Relaxed structures: Fm-3m Pb(111) on Fm-3m Li2O(111)

7 cells of Pb(111) on 9 of Li2O(111), with [12-3] along [10-1]; the film is strained by +4.3% and +4.3% in the plane and −4.8% along its normal. The learned potential PET-MAD placed the film on the substrate, for up to three pairs of terminations. DFT then relaxed up to 6 Å on each side of the interface, with the rest of the substrate held and the rest of the film rigid, and the same atoms of each slab alone.

The interface (Li126O63Pb35), relaxed in r2SCAN+rVV10:
224
Lattice="9.6832 0 0 -4.8416 8.3859 0 0 0 44.8" pbc="T T F"
Li 0.002 1.861 7.114
Li 3.23 1.861 7.114
Li 6.457 1.861 7.114
Li -1.612 4.657 7.114
Li 1.616 4.657 7.114
Li 4.844 4.657 7.114
Li -3.226 7.452 7.114
Li 0.002 7.452 7.114
Li 3.23 7.452 7.114
O -1.611 2.794 7.742
O 1.616 2.794 7.742
O 4.844 2.794 7.742
O -3.225 5.589 7.742
O 0.002 5.589 7.742
O 3.23 5.589 7.742
O -4.839 8.385 7.742
O -1.611 8.385 7.742
O 1.616 8.385 7.742
Li 1.618 0.932 8.4
Li 4.846 0.932 8.4
Li 8.074 0.932 8.4
Li 0.004 3.727 8.4
Li 3.232 3.727 8.4
Li 6.46 3.727 8.4
Li -1.61 6.522 8.4
Li 1.618 6.522 8.4
Li 4.846 6.522 8.4
Li 1.614 2.793 9.712
Li 4.842 2.793 9.712
Li 8.07 2.793 9.712
Li 0 5.588 9.712
Li 3.228 5.588 9.712
Li 6.456 5.588 9.712
Li -1.613 8.383 9.712
Li 1.614 8.383 9.712
Li 4.842 8.383 9.712
O 1.619 0.931 10.369
O 4.846 0.931 10.369
O 8.074 0.931 10.369
O 0.005 3.727 10.369
O 3.232 3.727 10.369
O 6.46 3.727 10.369
O -1.609 6.522 10.369
O 1.619 6.522 10.369
O 4.846 6.522 10.369
Li 0.001 1.862 11.016
Li 3.229 1.862 11.016
Li 6.456 1.862 11.016
Li -1.613 4.657 11.016
Li 1.615 4.657 11.016
Li 4.843 4.657 11.016
Li -3.227 7.452 11.016
Li 0.001 7.452 11.016
Li 3.229 7.452 11.016
Li 1.614 0.932 12.321
Li 4.842 0.932 12.321
Li 8.069 0.932 12.321
Li 0 3.727 12.321
Li 3.228 3.727 12.321
Li 6.455 3.727 12.321
Li -1.614 6.522 12.321
Li 1.614 6.522 12.321
Li 4.842 6.522 12.321
O 0 1.863 12.98
O 3.228 1.863 12.98
O 6.455 1.863 12.98
O -1.614 4.659 12.98
O 1.614 4.659 12.98
O 4.842 4.659 12.98
O -3.228 7.454 12.98
O 0 7.454 12.98
O 3.228 7.454 12.98
Li 0 0 13.639
Li 3.228 0 13.639
Li 6.455 0 13.639
Li -1.614 2.795 13.639
Li 1.614 2.795 13.639
Li 4.842 2.795 13.639
Li -3.228 5.591 13.639
Li 0 5.591 13.639
Li 3.228 5.591 13.639
Li 0 1.863 14.957
Li 3.228 1.863 14.957
Li 6.455 1.863 14.957
Li -1.614 4.659 14.957
Li 1.614 4.659 14.957
Li 4.842 4.659 14.957
Li -3.228 7.454 14.957
Li 0 7.454 14.957
Li 3.228 7.454 14.957
O 0 0 15.616
O 3.228 0 15.616
O 6.455 0 15.616
O -1.614 2.795 15.616
O 1.614 2.795 15.616
O 4.842 2.795 15.616
O -3.228 5.591 15.616
O 0 5.591 15.616
O 3.228 5.591 15.616
Li 1.614 0.932 16.274
Li 4.842 0.932 16.274
Li 8.069 0.932 16.274
Li 0 3.727 16.274
Li 3.228 3.727 16.274
Li 6.455 3.727 16.274
Li -1.614 6.522 16.274
Li 1.614 6.522 16.274
Li 4.842 6.522 16.274
Li 0 0 17.592
Li 3.228 0 17.592
Li 6.455 0 17.592
Li -1.614 2.795 17.592
Li 1.614 2.795 17.592
Li 4.842 2.795 17.592
Li -3.228 5.591 17.592
Li 0 5.591 17.592
Li 3.228 5.591 17.592
O 1.614 0.932 18.251
O 4.842 0.932 18.251
O 8.069 0.932 18.251
O 0 3.727 18.251
O 3.228 3.727 18.251
O 6.455 3.727 18.251
O -1.614 6.522 18.251
O 1.614 6.522 18.251
O 4.842 6.522 18.251
Li 0 1.863 18.91
Li 3.228 1.863 18.91
Li 6.455 1.863 18.91
Li -1.614 4.659 18.91
Li 1.614 4.659 18.91
Li 4.842 4.659 18.91
Li -3.228 7.454 18.91
Li 0 7.454 18.91
Li 3.228 7.454 18.91
Li 1.613 0.931 20.222
Li 4.842 0.93 20.22
Li 8.07 0.932 20.222
Li 0 3.727 20.222
Li 3.226 3.726 20.22
Li 6.456 3.729 20.219
Li -1.614 6.524 20.222
Li 1.614 6.523 20.223
Li 4.841 6.524 20.222
O -0.001 1.859 20.889
O 3.227 1.864 20.875
O 6.457 1.863 20.875
O -1.617 4.659 20.873
O 1.615 4.656 20.874
O 4.841 4.659 20.873
O -3.232 7.459 20.886
O 0.001 7.457 20.874
O 3.233 7.456 20.887
Li 0 0.001 21.541
Li 3.227 0.003 21.534
Li 6.461 0.002 21.534
Li 1.612 2.789 21.535
Li 4.843 2.796 21.526
Li 8.067 2.795 21.534
Li -0.002 5.59 21.529
Li 3.23 5.588 21.532
Li 6.451 5.596 21.532
Li 1.617 4.646 22.847
Li 4.838 4.648 22.848
Li -1.629 4.666 22.847
Li 0.009 7.461 22.847
Li -0.006 1.867 22.88
Li 3.243 1.867 22.852
Li 6.45 1.873 22.853
Li 3.228 7.446 22.876
Li -3.224 7.458 22.877
O 3.235 0.011 23.508
O 1.608 2.799 23.511
O 4.844 2.796 23.502
O 8.057 2.795 23.512
O -3.226 5.595 23.503
O -0.003 5.591 23.483
O 3.233 5.579 23.506
O 1.616 8.378 23.508
O 0.002 0 23.574
Li -0.031 3.752 24.132
Li -1.589 6.538 24.138
Li 1.608 6.485 24.13
Li 4.86 0.935 24.166
Li 8.038 0.933 24.17
Li 1.642 0.959 24.166
Li 3.227 3.713 24.17
Li 6.443 3.742 24.168
Li 4.851 6.488 24.164
Pb -4.726 8.339 26.815
Pb 3.396 1.053 27.026
Pb 7.218 2.328 26.996
Pb 0.934 3.456 26.977
Pb 4.2 4.972 27.014
Pb 1.547 7.33 27.015
Pb -2.054 5.837 27.055
Pb 5.552 0.821 29.514
Pb 6.205 4.264 29.514
Pb 0.054 5.543 29.488
Pb -0.595 1.896 29.566
Pb 2.804 3.161 29.555
Pb 3.476 6.811 29.595
Pb -2.803 7.88 29.55
Pb 7.482 0.375 32.282
Pb 1.257 1.573 32.282
Pb 4.715 2.771 32.282
Pb -1.51 3.969 32.282
Pb 1.949 5.167 32.282
Pb 5.407 6.365 32.282
Pb -0.818 7.563 32.282
Pb 3.331 1.173 35.08
Pb 6.789 2.371 35.08
Pb 0.565 3.569 35.08
Pb 4.023 4.767 35.08
Pb -2.202 5.965 35.08
Pb 1.256 7.163 35.08
Pb 4.714 8.361 35.08
Pb 5.411 0.78 37.688
Pb -0.814 1.978 37.688
Pb 2.644 3.176 37.688
Pb 6.102 4.374 37.688
Pb -0.122 5.572 37.688
Pb 3.336 6.77 37.688
Pb -2.889 7.968 37.688

The strained slab of Fm-3m Pb(111) alone (Pb35), relaxed in r2SCAN+rVV10:
35
Lattice="9.6832 0 0 -4.8416 8.3859 0 0 0 24" pbc="T T F"
Pb 3.594 1.163 6.664
Pb 7.052 2.361 6.664
Pb 0.827 3.559 6.664
Pb 4.285 4.757 6.664
Pb -1.939 5.955 6.664
Pb 1.519 7.153 6.664
Pb -4.706 8.351 6.664
Pb 5.64 0.741 9.202
Pb -0.585 1.938 9.202
Pb 2.874 3.136 9.202
Pb 6.332 4.334 9.202
Pb 0.107 5.532 9.202
Pb 3.565 6.73 9.202
Pb -2.66 7.928 9.202
Pb 7.673 0.358 11.974
Pb 1.448 1.556 11.974
Pb 4.906 2.754 11.974
Pb -1.319 3.952 11.974
Pb 2.139 5.15 11.974
Pb 5.598 6.348 11.974
Pb -0.627 7.546 11.974
Pb 3.522 1.156 14.771
Pb 6.98 2.354 14.771
Pb 0.755 3.552 14.771
Pb 4.214 4.75 14.771
Pb -2.011 5.948 14.771
Pb 1.447 7.146 14.771
Pb -4.778 8.344 14.771
Pb 5.602 0.763 17.38
Pb -0.623 1.961 17.38
Pb 2.835 3.159 17.38
Pb 6.293 4.357 17.38
Pb 0.068 5.555 17.38
Pb 3.527 6.753 17.38
Pb -2.698 7.951 17.38
